Relaxed surfaces of PtPdBi2 (P-3m1)

Miller indices refer to the conventional cell with roughly a = 4.3 Å, c = 5.6 Å. A slab's termination, or an adsorbate's site, needn't be the most stable one. Unless it was free, the lattice is the bulk crystal's, which may come from another functional.

A (11-20) slab with CO added as an adsorbate (8 Bi, 1 C, 1 O, 4 Pd and 4 Pt atoms), relaxed in RPBE with the first 8 atoms held:
18
Lattice="5.7041 0 0 0 7.6465 0 0 0 21.0821" pbc="T T F"
Bi 4.346 2.415 5.961
Bi 1.358 5.232 5.961
Pt 0 0 6.343
Pd 2.852 0 6.279
Pt 0 3.823 8.049
Pd 2.852 3.823 7.991
Bi 1.423 1.318 8.305
Bi 4.281 6.329 8.305
Bi 4.386 2.593 10.371
Bi 1.307 5.053 10.376
Pt 0.002 0.005 10.516
Pd 2.854 7.643 10.457
Pd 2.852 3.827 12.341
Bi 1.458 1.299 12.587
Bi 4.259 6.348 12.588
Pt 0.002 3.824 12.714
C 5.674 3.786 14.599
O 5.657 3.763 15.76

A (11-20) slab with CO added as an adsorbate (8 Bi, 1 C, 1 O, 4 Pd and 4 Pt atoms), relaxed in RPBE with the first 8 atoms held:
18
Lattice="5.7041 0 0 0 7.6465 0 0 0 21.0821" pbc="T T F"
Bi 4.346 2.415 5.961
Bi 1.358 5.232 5.961
Pt 0 0 6.343
Pd 2.852 0 6.279
Pt 0 3.823 8.049
Pd 2.852 3.823 7.991
Bi 1.423 1.318 8.305
Bi 4.281 6.329 8.305
Bi 4.284 2.542 10.26
Bi 1.373 5.079 10.407
Pt 5.702 0.042 10.464
Pd 2.842 7.63 10.549
Pt 5.67 3.679 12.55
Pd 2.821 3.652 12.599
Bi 4.389 6.325 12.582
Bi 1.348 1.141 12.729
C 4.355 3.174 13.956
O 4.24 2.88 15.092

A (11-20) slab (8 Bi, 4 Pd and 4 Pt atoms), relaxed in RPBE with the first 8 atoms held:
16
Lattice="5.7041 0 0 0 7.6465 0 0 0 21.0821" pbc="T T F"
Bi 4.346 2.415 5.961
Bi 1.358 5.232 5.961
Pt 0 0 6.343
Pd 2.852 0 6.279
Pt 0 3.823 8.049
Pd 2.852 3.823 7.991
Bi 1.423 1.318 8.305
Bi 4.281 6.329 8.305
Bi 4.293 2.508 10.283
Bi 1.411 5.139 10.283
Pt 0 0 10.545
Pd 2.852 0 10.574
Pt 0 3.823 12.256
Pd 2.852 3.823 12.303
Bi 1.374 1.405 12.623
Bi 4.33 6.241 12.623
